Relaxed structures: R3m GeTe(11-20) on F-43m GaSb(110)

1 cell of GeTe(11-20) on 1 of GaSb(110), with [1-10-1] along [1-10]; the film is strained by +3.4% and −1.6% in the plane and −0.1% along its normal. The learned potential PET-MAD placed the film on the substrate, for up to three pairs of terminations. DFT then relaxed up to 6 Å on each side of the interface, with the rest of the substrate held and the rest of the film rigid, and the same atoms of each slab alone.

The interface (11 Ga, 11 Ge, 11 Sb and 11 Te atoms), relaxed in r2SCAN+rVV10:
44
Lattice="4.3202 0 0 0 6.1097 0 0 0 60.48" pbc="T T F"
Sb 2.155 1.736 7.677
Ga 4.313 0.458 8.457
Ga 2.165 3.026 10.014
Sb 0.003 4.568 10.142
Sb 2.163 1.552 12.25
Ga 0.003 0.015 12.285
Ga 2.16 3.055 14.431
Sb 0 4.582 14.431
Ga 0 0 16.591
Sb 2.16 1.527 16.591
Ga 2.16 3.055 18.751
Sb 0 4.582 18.751
Ga 0 0 20.911
Sb 2.16 1.527 20.911
Ga 2.16 3.055 23.072
Sb 0 4.582 23.072
Ga 0.001 0.006 25.223
Sb 2.16 1.529 25.241
Ga 2.146 3.041 27.418
Sb 4.305 4.557 27.359
Ga 0.052 0.083 29.411
Sb 2.2 1.636 29.652
Ge 0.568 2.253 31.923
Te 0.348 5.031 31.855
Te 2.48 2.058 33.91
Ge 2.675 5.29 33.865
Ge 0.587 2.268 36.023
Te 0.332 5.094 35.971
Te 2.488 2.059 38.064
Ge 2.789 5.242 38.062
Ge 0.629 2.187 40.147
Te 0.328 5.114 40.149
Te 2.488 2.059 42.235
Ge 2.789 5.242 42.233
Ge 0.629 2.187 44.318
Te 0.328 5.114 44.32
Te 2.488 2.059 46.405
Ge 2.789 5.242 46.404
Ge 0.514 2.342 48.382
Te 0.334 5.067 48.47
Te 2.425 2.013 50.692
Ge 2.563 5.231 50.868
Ge 0.301 2.32 52.495
Te 0.305 5.03 52.736

The strained slab of R3m GeTe(11-20) alone (11 Ge and 11 Te atoms), relaxed in r2SCAN+rVV10:
22
Lattice="4.3202 0 0 0 6.1097 0 0 0 34.56" pbc="T T F"
Te 0.271 5.068 6.859
Ge 0.258 2.409 7.076
Ge 2.542 5.274 8.733
Te 2.388 2.061 8.883
Te 0.306 5.09 11.02
Ge 0.49 2.372 11.15
Te 2.48 2.077 13.113
Ge 2.781 5.26 13.111
Ge 0.621 2.205 15.196
Te 0.32 5.132 15.198
Te 2.48 2.077 17.284
Ge 2.781 5.26 17.282
Ge 0.621 2.205 19.367
Te 0.32 5.132 19.369
Te 2.48 2.077 21.455
Ge 2.781 5.26 21.453
Ge 0.506 2.359 23.431
Te 0.326 5.084 23.519
Te 2.417 2.031 25.741
Ge 2.555 5.248 25.917
Ge 0.292 2.337 27.544
Te 0.297 5.048 27.785
